Relaxed structures: Im-3m W(111) on P63/mmc AlTi4N3(0001)

4 cells of W(111) on 9 of AlTi4N3(0001), with [1-10] along [11-20]; the film is strained by +0.0% and +0.0% in the plane and +0.2% along its normal. The learned potential PET-MAD placed the film on the substrate, for up to three pairs of terminations. DFT then relaxed up to 6 Å on each side of the interface, with the rest of the substrate held and the rest of the film rigid, and the same atoms of each slab alone.

The interface (Al9N27Ti36W52), relaxed in r2SCAN+rVV10:
124
Lattice="8.9354 0 0 -4.4677 7.7383 0 0 0 35.84" pbc="T T F"
Al 1.485 0.855 6.928
Al 4.464 0.855 6.928
Al 7.442 0.855 6.928
Al -0.004 3.435 6.928
Al 2.974 3.435 6.928
Al 5.953 3.435 6.928
Al -1.493 6.014 6.928
Al 1.485 6.014 6.928
Al 4.464 6.014 6.928
Ti 1.485 2.578 9.149
Ti 4.463 2.578 9.149
Ti 7.442 2.578 9.149
Ti -0.004 5.157 9.149
Ti 2.974 5.157 9.149
Ti 5.953 5.157 9.149
Ti -1.494 7.737 9.149
Ti 1.485 7.737 9.149
Ti 4.463 7.737 9.149
N -0.004 1.719 10.302
N 2.975 1.719 10.302
N 5.953 1.719 10.302
N -1.493 4.298 10.302
N 1.486 4.298 10.302
N 4.464 4.298 10.302
N -2.982 6.878 10.302
N -0.004 6.878 10.302
N 2.975 6.878 10.302
Ti 1.482 0.859 11.498
Ti 4.461 0.859 11.498
Ti 7.439 0.859 11.498
Ti -0.007 3.438 11.498
Ti 2.972 3.438 11.498
Ti 5.95 3.438 11.498
Ti -1.496 6.018 11.498
Ti 1.482 6.018 11.498
Ti 4.461 6.018 11.498
N 2.972 -0.001 12.737
N 8.925 0.002 12.738
N 1.48 2.567 12.724
N -0.019 5.165 12.725
N 2.981 5.166 12.723
N 5.95 5.158 12.737
N 5.948 0.012 12.752
N 4.475 2.571 12.75
N 7.427 2.575 12.752
Ti 1.483 4.298 13.937
Ti -0.022 1.719 14.002
Ti 2.992 1.718 14
Ti -1.503 4.283 14.006
Ti 4.471 4.282 14
Ti -2.986 6.878 14.003
Ti 0.003 6.892 14.005
Ti 2.964 6.89 14.001
Ti 5.95 1.72 14.084
N 1.482 0.843 15.156
N -0.059 3.412 15.186
N 3.022 3.409 15.18
N -1.509 6.025 15.162
N 4.476 6.026 15.156
N 1.48 6.076 15.185
N 4.463 0.86 15.273
N 7.437 0.86 15.279
N 5.95 3.437 15.275
Ti 1.483 2.598 16.164
Ti 0.01 5.148 16.178
Ti 2.955 5.148 16.161
Ti -2.988 5.176 16.399
Ti -4.458 7.727 16.399
Ti -1.512 7.731 16.398
Ti -1.462 2.595 16.527
Ti 4.431 2.596 16.518
Ti 1.486 7.7 16.521
W 1.457 1.695 18.471
W -0.809 5.61 18.48
W 3.715 5.605 18.473
W 5.93 1.72 18.558
W 1.461 4.299 18.94
W 3.718 0.448 19.135
W 8.142 0.443 19.14
W 5.925 4.27 19.136
W -0.746 3.027 20.044
W 3.681 3.018 20.049
W 1.46 6.847 20.044
W -3.006 6.878 19.976
W 1.464 1.729 21.003
W -0.756 5.58 21.007
W 3.688 5.582 21.003
W 5.934 1.717 21.067
W 3.687 0.422 21.896
W 8.175 0.423 21.899
W 1.467 4.296 21.884
W 5.932 4.31 21.896
W -0.762 3.006 22.797
W 3.699 3.007 22.8
W -2.998 6.873 22.778
W 1.47 6.871 22.797
W 1.465 1.717 23.717
W 5.933 1.717 23.717
W -0.769 5.586 23.717
W 3.699 5.586 23.717
W 3.701 0.427 24.638
W 8.168 0.427 24.638
W 1.467 4.296 24.638
W 5.935 4.296 24.638
W -0.766 3.005 25.549
W 3.702 3.005 25.549
W -3 6.874 25.549
W 1.468 6.874 25.549
W 1.469 1.715 26.465
W 5.937 1.715 26.465
W -0.765 5.584 26.465
W 3.703 5.584 26.465
W 3.703 0.422 27.434
W 8.171 0.422 27.434
W 1.469 4.291 27.434
W 5.937 4.291 27.434
W -0.762 3.003 28.221
W 3.706 3.003 28.221
W -2.996 6.872 28.221
W 1.472 6.872 28.221
W 1.47 1.714 28.952
W 5.938 1.714 28.952
W -0.764 5.583 28.952
W 3.704 5.583 28.952

The strained slab of Im-3m W(111) alone (W52), relaxed in r2SCAN+rVV10:
52
Lattice="8.9354 0 0 -4.4677 7.7383 0 0 0 24" pbc="T T F"
W 1.449 1.722 6.805
W 5.916 1.723 6.808
W -0.785 5.591 6.805
W 3.682 5.592 6.808
W 3.686 0.431 7.532
W 8.153 0.432 7.532
W 1.452 4.3 7.532
W 5.919 4.301 7.532
W -0.773 3.005 8.253
W 3.695 3.005 8.253
W -3.007 6.875 8.253
W 1.461 6.875 8.253
W 1.459 1.716 9.292
W 5.927 1.717 9.294
W -0.775 5.585 9.292
W 3.693 5.586 9.294
W 3.691 0.428 10.173
W 8.158 0.428 10.174
W 1.457 4.297 10.174
W 5.924 4.298 10.174
W -0.774 3.007 11.094
W 3.693 3.006 11.094
W -3.008 6.876 11.094
W 1.459 6.875 11.094
W 1.457 1.718 12.031
W 5.925 1.718 12.031
W -0.777 5.587 12.031
W 3.691 5.587 12.031
W 3.693 0.427 12.952
W 8.161 0.427 12.952
W 1.459 4.297 12.952
W 5.927 4.297 12.952
W -0.774 3.006 13.863
W 3.694 3.006 13.863
W -3.008 6.875 13.863
W 1.46 6.875 13.863
W 1.461 1.716 14.778
W 5.929 1.716 14.778
W -0.773 5.585 14.778
W 3.695 5.585 14.778
W 3.695 0.422 15.748
W 8.163 0.422 15.748
W 1.461 4.292 15.748
W 5.929 4.292 15.748
W -0.77 3.003 16.535
W 3.698 3.003 16.535
W -3.004 6.873 16.535
W 1.464 6.873 16.535
W 1.462 1.714 17.266
W 5.93 1.714 17.266
W -0.772 5.583 17.266
W 3.696 5.583 17.266

The interface (Al9N27Ti36W52), relaxed in r2SCAN+rVV10:
124
Lattice="8.9354 0 0 -4.4677 7.7383 0 0 0 35.84" pbc="T T F"
Ti 1.491 2.573 7.024
Ti 4.47 2.573 7.024
Ti 7.448 2.573 7.024
Ti 0.002 5.153 7.024
Ti 2.98 5.153 7.024
Ti 5.959 5.153 7.024
Ti -1.487 7.732 7.024
Ti 1.491 7.732 7.024
Ti 4.47 7.732 7.024
N 1.491 0.859 8.157
N 4.469 0.859 8.157
N 7.447 0.859 8.157
N 0.001 3.439 8.157
N 2.98 3.439 8.157
N 5.958 3.439 8.157
N -1.488 6.018 8.157
N 1.491 6.018 8.157
N 4.469 6.018 8.157
Ti 0 1.719 9.389
Ti 2.979 1.719 9.389
Ti 5.958 1.719 9.389
Ti -1.489 4.298 9.389
Ti 1.49 4.298 9.389
Ti 4.468 4.298 9.389
Ti -2.978 6.877 9.389
Ti 0.001 6.877 9.389
Ti 2.979 6.877 9.389
N -1.485 2.578 10.627
N 1.494 2.578 10.627
N 4.472 2.578 10.627
N -2.974 5.158 10.627
N 0.004 5.158 10.627
N 2.983 5.158 10.627
N -4.463 7.737 10.627
N -1.485 7.737 10.627
N 1.493 7.737 10.627
Ti 5.959 3.44 11.828
Ti 4.472 0.838 11.879
Ti 7.452 0.841 11.876
Ti 1.495 0.858 11.906
Ti 0.021 3.446 11.876
Ti 2.968 3.448 11.877
Ti -1.467 6.027 11.879
Ti 1.492 6.018 11.899
Ti 4.456 6.025 11.877
N 5.961 1.698 13.045
N -1.467 4.308 13.045
N 4.453 4.309 13.046
N 0.033 1.701 13.091
N 2.95 1.698 13.095
N 1.492 4.282 13.11
N -2.973 6.916 13.095
N -0.012 6.886 13.112
N 2.995 6.886 13.11
Ti -1.465 2.566 14.14
Ti 4.45 2.569 14.142
Ti -2.978 5.181 14.142
Ti 0.011 5.164 14.237
Ti 2.974 5.162 14.236
Ti 1.491 7.728 14.237
Ti 0.007 0.001 14.327
Ti 2.977 0.002 14.331
Ti 1.493 2.574 14.327
Al 5.964 3.436 16
Al 4.617 1.09 16.464
Al 7.313 1.072 16.457
Al -0.249 3.45 16.456
Al 3.242 3.45 16.451
Al -1.613 5.775 16.463
Al 4.592 5.786 16.451
Al 1.49 0.86 16.63
Al 1.517 6.003 17.053
W 1.502 3.356 18.371
W 5.969 3.432 18.419
W -0.787 7.333 18.369
W 3.801 7.339 18.371
W 5.969 0.832 19.035
W -0.714 4.732 19.035
W 3.717 4.732 19.033
W 1.504 0.851 19.245
W -0.751 2.153 20.031
W 3.744 2.154 20.04
W -2.972 5.999 20.04
W 1.499 6.013 19.98
W -0.723 7.296 20.948
W 1.499 3.448 20.954
W 5.966 3.434 20.953
W 3.721 7.296 20.954
W 5.969 0.85 21.844
W -0.73 4.723 21.844
W 3.732 4.724 21.846
W 1.498 0.855 21.904
W -0.745 2.15 22.749
W 3.736 2.147 22.753
W -2.97 6.009 22.753
W 1.495 6.016 22.753
W 1.498 3.433 23.681
W 5.966 3.433 23.681
W -0.736 7.303 23.681
W 3.732 7.303 23.681
W 1.5 0.855 24.602
W 5.967 0.855 24.602
W -0.734 4.724 24.602
W 3.733 4.724 24.602
W -0.733 2.145 25.512
W 3.735 2.145 25.512
W -2.967 6.015 25.512
W 1.501 6.015 25.512
W 1.502 3.436 26.428
W 5.97 3.436 26.428
W -0.732 7.305 26.428
W 3.736 7.305 26.428
W 1.505 0.855 27.398
W 5.973 0.855 27.398
W -0.729 4.724 27.398
W 3.739 4.724 27.398
W -0.729 2.147 28.185
W 3.739 2.147 28.185
W -2.963 6.017 28.185
W 1.505 6.017 28.185
W 1.504 3.436 28.916
W 5.971 3.436 28.916
W -0.73 7.305 28.916
W 3.737 7.305 28.916
